Relaxed structures: P21/m Zn3Mo2O9(101) on P42/mnm TiO2(110)

1 cell of Zn3Mo2O9(101) on 5 of TiO2(110), with [010] along [1-11]; the film is strained by +3.2% and −4.5% in the plane and +0.7% along its normal. The learned potential PET-MAD placed the film on the substrate, for up to three pairs of terminations. DFT then relaxed up to 6 Å on each side of the interface, with the rest of the substrate held and the rest of the film rigid, and the same atoms of each slab alone.

The strained slab of P21/m Zn3Mo2O9(101) alone (20 Mo, 90 O and 30 Zn atoms), relaxed in r2SCAN+rVV10:
140
Lattice="2.9574 6.4877 0 -11.8296 6.4877 0 0 0 34.56" pbc="T T F"
O -9.812 9.527 6.92
O -8.492 12.317 7.012
O -0.103 6.272 7.206
Zn -10.4 7.576 7.291
O -8.745 6.729 7.771
Mo -9.015 10.826 7.865
O -2.821 5.792 8.039
O -1.539 8.578 8.157
Mo -1.294 6.773 8.299
Zn -3.378 3.864 8.502
O -4.57 8.396 8.568
O -7.588 10.088 8.584
O 0.663 1.639 8.965
O -1.861 2.892 8.986
Zn -4.635 6.571 8.987
Zn -3.227 9.613 8.979
O 1.79 4.807 9.219
O -4.955 4.626 9.252
O -7.823 4.528 9.403
Mo -8.153 6.267 9.372
Zn -6.072 9.211 9.406
O -6.632 7.122 9.655
O -0.736 6.368 9.931
Mo -0.597 2.209 10.018
O -9.282 6.733 10.634
Zn 0.796 5.467 10.754
O -1.131 0.835 10.998
O -4.06 6.522 10.999
O -2.867 9.162 11.049
O 0.053 3.445 11.106
Zn -4.774 4.517 11.211
O -6.346 9.553 11.359
O -3.194 3.622 11.958
Mo -3.301 7.747 12.04
O -9.023 9.197 12.354
Zn -9.606 7.17 12.504
O -7.831 11.8 12.503
Mo -7.482 10.063 12.595
O 1.052 5.333 12.695
O -1.878 7.017 12.728
O -5.723 5.082 12.78
Zn 0.892 3.405 13.081
Zn 2.374 6.647 13.08
O -8.165 6.279 13.429
O -4.324 8.212 13.382
O -11.097 7.964 13.466
Mo -2.565 3.234 13.566
O -2.253 1.498 13.69
Zn -0.439 6.128 13.657
O -1.028 4.104 13.771
Mo -6.734 5.556 14.135
O -6.853 9.689 14.197
O -3.678 3.766 14.815
Zn -5.289 8.807 14.954
O -7.177 4.165 15.145
O 1.495 3.477 15.168
O 2.724 6.064 15.216
O -5.942 6.749 15.196
Zn -10.986 7.907 15.406
O -0.768 6.458 15.547
O -9.424 7.027 16.164
Mo -9.542 11.158 16.227
O -3.419 6.12 16.592
Zn -4.007 4.099 16.704
O -2.196 8.728 16.667
Mo -1.883 6.992 16.796
O -5.179 8.75 16.896
O -8.109 10.434 16.929
O -0.124 2.012 16.981
Zn -5.338 6.823 17.281
Zn -3.857 10.064 17.28
O -2.566 3.208 17.629
O 1.275 5.142 17.582
O -5.498 4.893 17.666
Mo -8.796 6.651 17.766
O -8.484 4.915 17.89
Zn -6.669 9.545 17.858
O -7.258 7.521 17.971
Mo -1.135 2.486 18.335
O -1.254 6.618 18.398
O -9.909 7.183 19.016
Zn 0.31 5.737 19.155
O -1.578 1.094 19.346
O -0.343 3.678 19.397
O -4.736 6.894 19.369
O -3.507 9.482 19.417
Zn -5.387 4.837 19.607
O -6.999 9.875 19.748
O -3.825 3.957 20.364
Mo -3.943 8.088 20.428
O -9.65 9.537 20.792
Zn -10.238 7.516 20.905
O -8.426 12.146 20.868
Mo -8.114 10.41 20.996
O 0.42 5.68 21.096
O -2.51 7.363 21.13
O -6.354 5.429 21.181
Zn 0.26 3.752 21.482
Zn 1.742 6.993 21.481
O -8.797 6.625 21.83
O -4.956 8.559 21.783
O 0.101 1.823 21.867
Mo -3.197 3.58 21.967
O -2.885 1.845 22.091
Zn -1.07 6.474 22.058
O -1.659 4.45 22.172
Mo -7.378 5.891 22.523
O -7.485 10.023 22.602
O -4.309 4.128 23.208
Zn -5.91 9.122 23.349
O 1.09 3.717 23.458
O -7.823 4.476 23.506
O 2.294 6.327 23.562
O -6.631 7.127 23.56
Zn 0.345 1.701 23.815
O -1.421 6.877 23.927
Mo 1.749 4.955 24.54
O -9.963 7.286 24.65
O -4.059 6.531 24.946
O -2.837 9.126 25.127
Zn -4.604 4.44 25.164
Mo -2.531 7.384 25.187
O -5.725 9.018 25.303
O -0.65 2.364 25.354
O 0.495 5.537 25.591
Zn -6.056 7.074 25.579
Zn -4.499 10.513 25.58
O -8.832 10.741 25.576
O -3.095 3.573 26.008
O -6.12 5.242 25.991
Zn -7.307 9.78 26.045
Mo -9.384 6.87 26.271
O -9.155 5.061 26.399
O -7.854 7.854 26.515
Mo -1.663 2.834 26.716
O -1.924 6.946 26.79
Zn -0.271 6.09 27.261
O -10.557 7.364 27.384
O -2.183 1.339 27.566
O -0.866 4.146 27.647
